Relaxed structures from a DFT study of these cases:
- an O vacancy with added H near the interface of amorphous Al2O3 on amorphous InGaZnO4
- an O vacancy near the interface of amorphous Al2O3 on amorphous InGaZnO4

They can include metastable forms and reference structures, such as a clean host or a free molecule. Learned potentials proposed many of the starting structures, and made any amorphous part.

A periodic cell (Al52Ga20HIn20O157Zn20, charge +3), relaxed in r2SCAN:
270
Lattice="11 0 0 0 11 0 0 0 25.6374" pbc="T T T"
O 7.57 9.487 0.209
O 0.254 9.907 0.233
Ga 8.292 3.734 0.298
In 2.566 3.93 0.521
O 5.665 7.179 0.616
Zn 6.971 0.255 0.725
Zn 3.539 0.518 0.681
In 9.396 9.081 1.038
Ga 5.681 5.299 1.054
O 8.975 5.306 1.062
In 3.557 7.508 1.099
O 1.377 7.717 1.139
O 5.838 3.227 1.171
In 10.947 6.129 1.153
O 3.832 5.371 1.349
O 9.063 2.641 1.604
Zn 10.961 2.881 1.627
O 0.39 0.957 1.743
O 3.069 2.164 1.671
O 3.29 9.848 1.674
Zn 1.418 9.64 1.845
O 0.919 4.447 2.167
O 5.787 0.269 2.376
O 8.726 10.623 2.427
Ga 5.725 2.103 2.55
O 9.579 7.533 2.509
O 6.386 5.581 2.834
Zn 8.419 5.801 2.896
Ga 10.3 0.317 3.058
O 4.28 7.713 3.091
Ga 2.799 1.994 3.461
Zn 8.794 2.888 3.485
O 0.308 9.724 3.471
In 4.191 9.89 3.57
O 0.985 6.71 3.663
O 7.099 2.107 3.808
O 4.549 2.692 3.879
Zn 4.938 4.707 3.88
Ga 10.659 7.961 3.945
Ga 1.263 4.882 3.955
In 7.314 10.916 4.101
O 9.384 4.552 4.207
Zn 2.817 7.104 4.2
In 6.017 7.336 4.267
O 2.844 0.399 4.369
O 1.609 3.021 4.38
O 10.058 1.478 4.473
O 3.165 5.193 4.522
O 5.958 9.402 4.528
O 7.904 6.895 4.997
Zn 1.444 10.103 5.039
O 2.844 8.8 5.096
Ga 5.754 2.453 5.431
O 6.176 4.269 5.444
O 8.703 10.055 5.453
Zn 0.084 2.957 5.632
O 10.622 8.137 5.744
O 0.814 4.941 5.903
In 8.362 5.004 5.926
O 6.633 0.945 5.954
O 5.015 6.848 6.092
In 2.75 4.011 6.269
In 9.694 0.556 6.43
O 4.153 2.342 6.524
In 8.634 8.231 6.552
O 0.759 10.779 6.739
Zn 2.745 0.903 6.792
Zn 0.294 6.591 6.757
In 3.763 8.262 6.893
O 9.707 2.652 7.026
Zn 5.734 5.369 7.132
O 1.498 2.53 7.16
O 4.125 10.385 7.18
O 9.393 6.327 7.401
In 6.353 10.793 7.609
O 7.441 4.412 7.71
O 1.664 7.773 7.683
O 7.06 8.812 7.821
O 4.045 4.476 7.907
Ga 0.796 9.396 7.974
O 8.413 0.456 8.124
Ga 4.346 2.604 8.463
In 8.037 2.565 8.511
O 6.037 1.902 8.658
In 0.148 3.033 8.706
O 10.091 9.144 8.68
O 3.273 1.149 8.988
Zn 8.454 5.519 8.997
O 4.113 8.355 8.979
Ga 3.837 10.271 9.058
O 5.978 6.061 9.194
O 1.939 9.873 9.448
Ga 4.447 5.2 9.59
In 6.174 8.107 9.578
O 10.915 1.2 9.68
O 9.376 3.818 9.7
Zn 2.21 7.801 9.743
O 5.613 10.407 9.735
In 9.345 10.93 9.944
O 1.428 3.992 10.04
Zn 1.696 0.734 10.093
Ga 9.91 7.977 10.137
O 4.364 3.457 10.313
O 3.087 6.151 10.269
O 8.342 7.019 10.257
Zn 6.022 1.223 10.506
O 0.403 7.016 10.458
O 7.994 1.447 10.594
Ga 2.732 3.341 11.199
O 9.668 9.412 11.341
In 0.532 5.259 11.495
O 2.223 1.655 11.717
O 6.093 8.424 11.69
In 9.087 2.728 11.763
O 2.881 8.281 11.933
Ga 3.49 6.554 11.988
Zn 7.952 6.368 12.064
H 5.67 7.608 12.156
O 5.341 0.955 12.281
O 10.853 3.515 12.375
O 8.122 4.551 12.447
Zn 5.664 10.108 12.379
O 2.754 4.751 12.518
O 5.122 6.344 12.691
O 10.158 0.896 12.84
Ga 0.956 1.311 13.005
Ga 9.802 9.132 13.147
O 8.427 7.781 13.324
Ga 2.101 9.113 13.294
O 0.439 8.304 13.542
Zn 4.397 4.729 13.623
O 0.168 5.652 13.603
Ga 5.994 1.894 13.684
O 7.84 2.131 13.711
O 1.708 10.801 13.843
O 5.9 3.699 14.026
Al 7.75 4.036 14.093
Al 0.008 3.975 14.169
O 6.433 10.047 14.224
O 1.013 2.512 14.344
Ga 7.145 8.381 14.446
Al 0.478 6.949 14.691
In 9.349 1.045 14.848
O 9.476 9.911 14.766
O 9.384 3.707 14.939
O 3.162 9.057 14.904
O 7.482 5.592 15.069
O 5.356 1.386 15.385
O 4.166 5.72 15.415
O 2.04 6.721 15.427
O 5.717 7.578 15.439
Al 3.735 7.501 15.566
Al 2.112 10.413 15.616
O 3.142 3.413 15.772
Al 6.224 10.901 15.781
Al 5.871 5.699 15.915
O 10.213 7.222 15.882
O 0.714 4.291 15.992
Al 2.463 5.041 16.05
Al 1.456 2.512 16.072
Al 8.634 6.434 16.194
O 8.072 8.248 16.233
O 7.855 0.306 16.297
O 2.333 1.001 16.267
Al 9.907 8.997 16.282
O 0.617 9.637 16.292
Al 4.644 2.734 16.401
O 10.582 1.853 16.511
Al 9.764 3.488 16.745
O 5.785 4.088 16.788
O 5.529 9.716 16.88
Al 6.488 8.181 17.093
O 8.072 2.76 17.338
O 8.923 5.064 17.264
O 6.732 6.362 17.448
O 3.916 7.665 17.392
O 2.796 10.144 17.588
Al 7.274 4.265 17.729
O 2.502 5.248 17.812
Al 7.907 1.109 17.863
O 4.346 1.934 17.924
O 1.597 2.589 18.021
Al 4.215 9.313 17.971
Al 1.063 9.598 18.01
Al 2.689 1.064 18.125
O 10.13 9.103 18.323
O 10.368 3.485 18.516
Al 2.714 6.851 18.457
O 1.37 7.968 18.549
Al 10.931 1.757 18.633
O 6.487 0.479 18.685
Al 1.188 4.287 18.66
O 0.934 0.186 18.779
O 9.367 0.783 18.775
O 6.798 8.47 18.802
O 0.15 5.732 18.86
Al 9.499 5.023 19.235
Al 10.726 7.412 19.247
Al 7.242 6.74 19.258
O 8.986 6.835 19.299
O 7.492 4.741 19.409
Al 5.135 1.489 19.497
Al 9.484 10.25 19.627
O 4.576 9.306 19.701
O 3.381 0.837 19.851
Al 6.398 9.944 19.884
O 3.458 6.715 20.025
O 0.498 1.883 20.412
O 1.895 4.23 20.352
O 5.946 6.363 20.401
O 6.003 2.782 20.458
O 8.028 10.162 20.543
Al 1.005 0.164 20.696
O 2.099 9.738 20.826
O 5.58 0.335 20.916
Al 6.143 4.591 20.852
Al 4.866 7.731 20.851
O 9.797 4.705 20.95
O 0.144 7.46 20.967
O 10.503 10.273 21.014
Al 3.775 10.454 20.997
Al 2.952 5.442 21.135
Al 1.296 2.975 21.485
O 6.237 8.767 21.494
O 4.381 4.53 21.666
Al 6.613 1.647 21.846
Al 0.068 5.779 21.84
Al 1.68 8.168 21.79
O 3.615 8.273 22.046
O 8.275 2.332 22.246
O 1.826 6.277 22.198
Al 7.617 9.615 22.187
O 7.2 4.842 22.324
Al 8.886 4.187 22.406
O 0.998 0.448 22.501
O 2.687 2.429 22.499
O 0.445 3.965 22.639
O 3.871 10.936 22.783
Al 4.133 3.33 22.948
Al 10.622 10.22 22.851
O 7.006 0.102 23.035
O 9.093 9.066 22.994
O 5.607 2.372 23.142
O 9.783 5.937 23.087
Al 2.452 0.833 23.317
O 0.783 8.85 23.271
O 5.034 6.457 23.524
Al 6.579 5.765 23.715
Al 4.147 7.919 23.673
Al 9.279 7.45 23.779
Al 5.357 10.844 23.774
Al 8.707 1.708 23.872
O 10.009 0.521 24.163
O 9.322 3.532 24.2
O 7.577 7.173 24.197
Al 0.109 3.921 24.339
O 5.361 9.134 24.259
O 4.048 3.457 24.705
O 2.83 8.056 24.794
O 2.133 0.506 24.971
Al 5.711 2.635 25.037
Al 1.041 8.392 25.019
O 6.679 4.609 25.093
O 7.505 1.954 25.181
O 1.006 5.14 25.212
O 10.274 7.651 25.23
Al 6.555 8.23 25.207
O 5.2 0.809 25.266
O 0.588 2.562 25.347
Al 0.429 0.733 25.504

A periodic cell (Al52Ga20HIn20O157Zn20, charge +2, net moment 1 μB), relaxed in r2SCAN:
270
Lattice="11 0 0 0 11 0 0 0 25.6374" pbc="T T T"
O 7.564 9.487 0.215
O 0.255 9.914 0.217
Ga 8.273 3.756 0.3
In 2.553 3.943 0.504
O 5.656 7.173 0.596
Zn 6.959 0.26 0.71
Zn 3.531 0.539 0.68
In 9.4 9.095 1.039
Ga 5.67 5.301 1.065
O 8.95 5.332 1.064
In 10.935 6.14 1.142
In 3.551 7.519 1.091
O 1.371 7.727 1.119
O 5.84 3.238 1.167
O 3.817 5.385 1.322
O 9.058 2.664 1.592
Zn 10.96 2.886 1.624
O 3.321 9.836 1.631
O 0.386 0.965 1.727
O 3.067 2.189 1.656
Zn 1.443 9.662 1.818
O 0.918 4.46 2.15
O 5.813 0.292 2.369
O 8.761 10.627 2.43
O 9.624 7.545 2.504
Ga 5.771 2.126 2.561
O 6.391 5.572 2.843
Zn 8.438 5.822 2.922
Ga 10.335 0.316 3.076
O 4.305 7.72 3.083
Ga 2.828 2.014 3.452
Zn 8.831 2.896 3.488
O 0.374 9.743 3.467
In 4.243 9.901 3.527
O 1.051 6.73 3.643
O 7.133 2.128 3.821
O 4.579 2.707 3.881
Zn 4.99 4.71 3.94
Ga 1.322 4.9 3.926
Ga 10.73 7.982 3.92
In 7.351 10.929 4.11
O 9.396 4.561 4.221
Zn 2.86 7.136 4.231
O 2.882 0.39 4.285
In 6.034 7.333 4.289
O 1.647 3.048 4.369
O 10.107 1.505 4.465
O 3.214 5.225 4.536
O 6.007 9.395 4.487
O 7.953 6.907 4.957
Zn 1.521 10.126 5.044
O 2.928 8.824 5.126
O 8.798 10.107 5.422
Ga 5.751 2.451 5.455
O 6.184 4.263 5.531
Zn 0.081 3.023 5.608
O 10.713 8.177 5.722
O 6.579 0.908 5.92
O 0.844 4.97 5.863
In 8.36 5.024 5.939
O 5.106 6.847 6.17
In 2.759 4.056 6.282
In 9.773 0.593 6.457
O 4.13 2.391 6.533
In 8.707 8.272 6.485
Zn 0.343 6.609 6.719
O 0.848 10.776 6.774
Zn 2.716 0.928 6.899
In 3.878 8.315 6.914
O 9.719 2.696 7.008
O 1.489 2.569 7.139
O 4.158 10.422 7.247
Zn 5.731 5.352 7.278
O 9.463 6.375 7.359
O 1.755 7.738 7.677
O 7.095 8.887 7.702
In 6.371 10.898 7.673
O 7.494 4.537 7.785
O 3.963 4.538 8.025
Ga 0.851 9.364 7.988
O 8.441 0.485 8.124
Ga 4.328 2.644 8.455
In 8.104 2.628 8.491
O 6.069 2.036 8.554
O 10.161 9.119 8.713
In 0.262 3.082 8.75
O 3.23 1.192 8.993
Zn 8.692 5.541 9
O 4.244 8.372 9.04
Ga 3.895 10.297 9.127
O 5.87 6.004 9.397
In 6.423 8.01 9.404
O 2.019 9.783 9.487
O 10.909 1.211 9.633
Zn 2.275 7.648 9.627
O 9.495 3.845 9.662
Ga 4.303 5.172 9.781
O 5.618 10.657 9.794
O 1.687 3.996 10.024
In 9.325 10.954 9.976
Zn 1.634 0.612 10.063
O 8.386 7.029 10.23
Ga 10.011 7.943 10.185
O 4.446 3.373 10.361
Zn 6 1.582 10.489
O 0.55 7.002 10.501
O 8.008 1.563 10.565
O 3.323 6.42 10.778
Ga 2.808 3.063 11.243
O 6.08 8.524 11.421
O 9.761 9.41 11.356
In 1.021 5.294 11.638
O 2.194 1.412 11.717
In 9.181 2.84 11.699
Ga 4.636 7.391 11.671
Zn 7.562 6.319 12.016
Zn 5.897 10.32 11.984
O 5.362 1.117 12.252
O 10.977 3.564 12.32
O 8.126 4.532 12.412
O 3.532 8.831 12.409
O 2.774 4.327 12.575
O 5.589 6.28 12.716
O 10.094 1 12.796
Ga 0.901 1.302 13.013
Ga 9.728 9.02 13.141
H 4.119 9.206 13.098
O 8.333 7.753 13.25
Zn 4.401 4.855 13.338
Ga 1.989 9.14 13.424
O 0.446 8.202 13.499
Ga 5.933 2.001 13.716
O 0.363 5.616 13.67
O 7.775 2.155 13.785
O 1.576 10.801 13.955
O 5.859 3.812 14.069
Al 0.038 3.949 14.129
Al 7.764 4.036 14.061
O 6.305 9.997 14.088
Ga 6.993 8.312 14.32
O 0.989 2.472 14.372
O 9.502 9.914 14.707
In 9.304 1.058 14.814
Al 0.468 6.914 14.775
O 9.412 3.718 14.89
O 7.479 5.579 15.04
O 3.077 9.043 15.002
O 4.076 5.706 15.303
O 5.304 1.379 15.379
O 5.636 7.534 15.404
O 1.973 6.746 15.617
Al 3.672 7.467 15.624
Al 5.81 5.593 15.749
Al 2.045 10.406 15.715
Al 6.174 10.86 15.669
O 3.087 3.381 15.842
O 10.131 7.225 15.862
Al 1.424 2.494 16.101
O 0.676 4.257 16.05
Al 2.437 5.013 16.066
O 7.801 0.257 16.24
Al 8.537 6.446 16.214
O 7.999 8.277 16.164
Al 9.822 9.002 16.245
O 2.306 0.99 16.322
O 0.541 9.617 16.332
Al 4.593 2.708 16.422
O 10.546 1.833 16.513
Al 9.773 3.499 16.706
O 5.722 4.083 16.781
O 5.47 9.705 16.812
Al 6.427 8.158 17.031
O 8.906 5.047 17.237
O 8.03 2.741 17.275
O 6.752 6.345 17.371
O 3.921 7.639 17.426
O 2.737 10.106 17.615
Al 7.245 4.256 17.673
Al 7.856 1.085 17.802
O 2.494 5.22 17.839
O 4.309 1.914 17.953
Al 4.193 9.31 17.957
Al 0.996 9.565 18.05
O 1.549 2.567 18.058
Al 2.647 1.056 18.165
O 10.088 9.079 18.362
O 10.316 3.467 18.511
Al 2.684 6.833 18.462
Al 10.874 1.746 18.627
O 1.332 7.938 18.565
O 6.453 0.454 18.668
O 9.309 0.766 18.746
Al 1.15 4.273 18.655
O 6.737 8.452 18.75
O 0.88 0.171 18.794
O 0.109 5.713 18.859
Al 9.452 4.998 19.214
Al 7.196 6.723 19.201
Al 10.675 7.391 19.245
O 8.938 6.812 19.278
O 7.449 4.714 19.366
Al 5.11 1.461 19.505
Al 9.448 10.25 19.627
O 4.545 9.297 19.691
O 3.339 0.813 19.88
Al 6.366 9.923 19.859
O 3.421 6.711 20.038
O 0.445 1.877 20.421
O 1.854 4.225 20.355
O 5.911 6.343 20.357
O 5.98 2.76 20.458
O 7.991 10.132 20.527
Al 0.967 0.162 20.7
Al 6.12 4.576 20.821
Al 4.841 7.71 20.839
O 2.043 9.719 20.814
O 5.559 0.311 20.912
O 9.753 4.7 20.94
O 0.094 7.448 20.967
O 10.454 10.291 21.026
Al 3.734 10.406 21.007
Al 2.92 5.428 21.133
Al 1.26 2.966 21.481
O 6.215 8.736 21.477
O 4.355 4.515 21.649
Al 6.595 1.63 21.839
Al 0.033 5.769 21.826
Al 1.638 8.158 21.777
O 3.595 8.309 22.026
O 8.252 2.328 22.247
O 1.796 6.278 22.19
Al 7.585 9.597 22.174
O 7.167 4.839 22.303
Al 8.852 4.185 22.398
O 0.979 0.44 22.504
O 2.657 2.431 22.496
O 0.412 3.965 22.63
O 3.846 10.932 22.783
Al 4.116 3.318 22.933
Al 10.591 10.22 22.854
O 6.983 0.089 23.022
O 9.063 9.064 22.991
O 5.586 2.355 23.134
O 9.755 5.932 23.082
Al 2.433 0.836 23.313
O 0.753 8.845 23.26
O 5.012 6.472 23.467
Al 6.549 5.769 23.695
Al 4.134 7.937 23.652
Al 9.259 7.449 23.773
Al 5.338 10.852 23.768
Al 8.695 1.719 23.874
O 9.989 0.525 24.162
O 9.297 3.539 24.196
O 7.554 7.173 24.183
Al 0.084 3.932 24.331
O 5.354 9.139 24.252
O 4.037 3.462 24.69
O 2.818 8.058 24.773
O 2.123 0.523 24.97
Al 5.7 2.644 25.03
Al 1.03 8.393 25.006
O 6.657 4.612 25.074
O 7.489 1.956 25.176
O 0.986 5.15 25.195
O 10.257 7.658 25.22
Al 6.548 8.235 25.203
O 5.188 0.816 25.259
O 0.568 2.571 25.332
Al 0.418 0.742 25.498

A periodic cell (Al52Ga20HIn20O157Zn20, charge +1), relaxed in r2SCAN:
270
Lattice="11 0 0 0 11 0 0 0 25.6374" pbc="T T T"
O 7.573 9.492 0.205
O 0.27 9.916 0.219
Ga 8.299 3.756 0.308
In 2.569 3.952 0.501
O 5.699 7.192 0.641
Zn 6.952 0.262 0.69
Zn 3.543 0.551 0.672
In 9.406 9.094 1.036
Ga 5.688 5.306 1.066
O 8.97 5.33 1.086
In 3.573 7.524 1.069
O 1.387 7.727 1.125
O 5.837 3.233 1.165
In 10.951 6.144 1.165
O 3.834 5.394 1.315
O 9.082 2.663 1.603
Zn 10.987 2.889 1.632
O 3.328 9.835 1.606
O 0.396 0.962 1.727
O 3.072 2.2 1.651
Zn 1.45 9.655 1.827
O 0.934 4.467 2.167
O 5.817 0.294 2.355
O 8.771 10.61 2.444
O 9.626 7.549 2.512
Ga 5.779 2.128 2.566
O 6.388 5.561 2.851
Zn 8.441 5.816 2.94
Ga 10.345 0.31 3.073
O 4.293 7.709 3.072
Ga 2.826 2.03 3.449
Zn 8.85 2.886 3.503
O 0.376 9.734 3.479
In 4.242 9.895 3.502
O 1.021 6.704 3.677
O 7.146 2.118 3.814
O 4.58 2.699 3.885
Ga 10.714 7.981 3.947
Zn 4.967 4.711 3.953
Ga 1.314 4.869 3.971
In 7.353 10.933 4.113
O 2.888 0.385 4.225
O 9.371 4.559 4.246
Zn 2.848 7.11 4.211
In 6.031 7.332 4.262
O 1.598 3.012 4.353
O 10.091 1.467 4.48
O 6 9.398 4.473
O 3.187 5.192 4.567
O 7.926 6.899 4.971
Zn 1.546 10.175 5.038
O 2.902 8.821 5.076
Ga 5.725 2.459 5.48
O 6.167 4.269 5.513
O 8.735 10.08 5.472
Zn 0.123 2.967 5.663
O 10.633 8.14 5.744
O 6.583 0.924 5.924
O 0.849 4.939 5.914
In 8.297 5.002 5.948
O 5.043 6.825 6.087
In 2.792 4.113 6.419
In 9.76 0.552 6.473
O 4.149 2.405 6.577
In 8.647 8.243 6.555
Zn 0.267 6.572 6.73
O 0.817 10.758 6.751
In 3.854 8.306 6.856
Zn 2.739 0.971 6.975
O 9.732 2.639 7.029
O 1.506 2.566 7.171
O 4.117 10.423 7.19
Zn 5.67 5.392 7.308
O 9.384 6.328 7.384
O 1.713 7.714 7.612
In 6.372 10.833 7.627
O 7.442 4.422 7.764
O 7.03 8.818 7.766
Ga 0.825 9.335 7.961
O 8.438 0.426 8.139
O 4.023 4.537 8.108
In 8.085 2.56 8.519
Ga 4.399 2.687 8.54
O 6.076 1.902 8.639
O 10.127 9.08 8.667
In 0.222 3.074 8.775
O 4.147 8.343 8.949
O 3.291 1.175 9.031
Zn 8.491 5.538 9.02
Ga 3.859 10.265 9.071
O 5.971 6.106 9.208
O 1.983 9.787 9.417
Zn 2.293 7.544 9.535
O 10.93 1.159 9.564
In 6.237 8.156 9.589
O 9.423 3.826 9.655
O 5.649 10.43 9.697
O 1.65 3.949 10.004
In 9.361 10.924 9.988
Zn 1.65 0.588 10.077
Ga 4.686 5.208 10.15
O 8.338 7.067 10.248
Ga 9.995 7.907 10.157
O 4.508 3.353 10.395
O 0.524 6.956 10.4
Zn 6.088 1.237 10.534
O 8.054 1.495 10.591
O 3.273 6.37 10.716
Ga 2.824 3.061 11.184
O 9.797 9.384 11.323
In 1.129 5.34 11.618
O 2.194 1.427 11.691
In 9.204 2.833 11.714
O 5.679 8.464 11.665
O 5.525 5.726 11.967
Zn 7.574 6.281 11.977
Ga 4.395 7.192 12.002
H 3.322 9.795 12.132
O 5.315 1.051 12.276
O 10.969 3.655 12.288
O 8.158 4.523 12.418
O 2.789 4.278 12.548
Zn 5.244 10.158 12.462
O 10.132 1.029 12.771
Ga 0.947 1.298 13.028
Ga 9.88 8.992 13.117
O 8.359 7.77 13.197
Ga 2.364 9.202 13.332
Zn 4.387 4.715 13.41
O 3.344 7.498 13.417
O 0.61 8.325 13.461
Ga 5.99 1.947 13.694
O 0.484 5.667 13.655
O 7.83 2.147 13.785
O 1.53 10.795 13.93
O 5.901 3.751 14.035
Al 0.06 4.013 14.082
Al 7.772 4.032 14.06
O 6.363 10.089 14.163
O 0.995 2.527 14.346
Ga 7.149 8.451 14.355
Al 0.623 7.025 14.689
O 9.456 9.881 14.665
In 9.351 1.038 14.798
O 9.439 3.812 14.872
O 7.466 5.584 15.022
O 3.157 9.261 15.116
O 4.139 5.695 15.262
Al 3.692 7.528 15.278
O 5.719 7.573 15.303
O 5.34 1.408 15.388
Al 1.984 10.475 15.643
O 2.021 6.797 15.687
O 10.205 7.268 15.735
Al 6.211 10.916 15.741
O 3.103 3.412 15.816
Al 5.824 5.673 15.821
Al 1.433 2.536 16.08
O 0.696 4.284 16.077
Al 2.479 5.064 16.054
Al 8.651 6.441 16.069
O 8.046 8.241 16.186
Al 9.851 9.01 16.219
O 7.863 0.282 16.263
O 2.293 1.025 16.315
O 0.519 9.694 16.346
Al 4.614 2.744 16.4
O 10.55 1.866 16.477
Al 9.812 3.55 16.678
O 5.746 4.098 16.767
O 5.536 9.737 16.842
Al 6.408 8.144 17.015
O 8.928 5.119 17.209
O 8.064 2.801 17.252
O 3.998 7.665 17.315
O 6.678 6.346 17.394
Al 7.268 4.315 17.647
O 2.744 10.187 17.704
Al 7.904 1.152 17.8
O 2.543 5.229 17.83
O 4.32 1.947 17.932
Al 4.183 9.321 17.875
Al 1.025 9.606 18.048
Al 2.664 1.079 18.148
O 1.555 2.586 18.061
Al 2.745 6.883 18.34
O 10.111 9.091 18.373
O 10.327 3.503 18.495
O 1.367 7.965 18.531
O 6.487 0.523 18.648
Al 10.896 1.788 18.647
Al 1.177 4.312 18.617
O 6.774 8.469 18.735
O 0.856 0.195 18.823
O 9.33 0.818 18.767
O 0.13 5.744 18.843
Al 9.476 5.034 19.206
Al 7.222 6.752 19.188
Al 10.707 7.423 19.228
O 8.963 6.834 19.303
O 7.479 4.742 19.354
Al 5.129 1.513 19.479
O 4.565 9.34 19.641
Al 9.479 10.281 19.614
Al 6.388 9.958 19.803
O 3.348 0.892 19.885
O 3.451 6.748 19.954
O 1.874 4.253 20.332
O 0.455 1.909 20.443
O 5.943 6.378 20.363
O 5.997 2.799 20.455
O 8.007 10.161 20.501
Al 0.978 0.189 20.706
Al 6.146 4.614 20.809
Al 4.848 7.76 20.761
O 2.082 9.757 20.83
O 5.575 0.348 20.881
O 9.783 4.714 20.932
O 0.124 7.479 20.954
O 10.466 10.312 21.034
Al 3.767 10.476 20.955
Al 2.947 5.475 21.064
Al 1.294 3.007 21.468
O 6.212 8.775 21.457
O 4.371 4.563 21.635
Al 6.603 1.658 21.827
Al 0.06 5.793 21.805
Al 1.67 8.177 21.76
O 3.617 8.254 22.01
Al 7.595 9.62 22.139
O 8.269 2.345 22.245
O 1.823 6.289 22.154
O 7.193 4.857 22.303
Al 8.88 4.202 22.387
O 0.992 0.451 22.517
O 2.682 2.453 22.492
O 0.438 3.985 22.631
Al 10.606 10.229 22.85
O 3.867 10.94 22.759
Al 4.132 3.363 22.921
O 6.986 0.104 23.005
O 9.066 9.08 22.982
O 5.606 2.399 23.126
O 9.783 5.953 23.07
Al 2.458 0.85 23.299
O 0.764 8.847 23.257
O 5.026 6.441 23.582
Al 4.147 7.912 23.637
Al 6.58 5.764 23.709
Al 5.348 10.837 23.749
Al 9.278 7.465 23.762
Al 8.711 1.732 23.869
O 9.999 0.533 24.168
O 9.317 3.552 24.198
O 7.579 7.173 24.188
O 5.36 9.128 24.245
Al 0.105 3.941 24.329
O 4.051 3.476 24.685
O 2.828 8.057 24.762
O 2.141 0.535 24.96
Al 5.711 2.65 25.02
Al 1.041 8.395 25.003
O 6.692 4.612 25.093
O 5.198 0.816 25.235
O 7.505 1.961 25.176
O 0.997 5.159 25.208
O 10.268 7.664 25.222
Al 6.559 8.231 25.197
O 0.583 2.579 25.336
Al 0.434 0.747 25.491
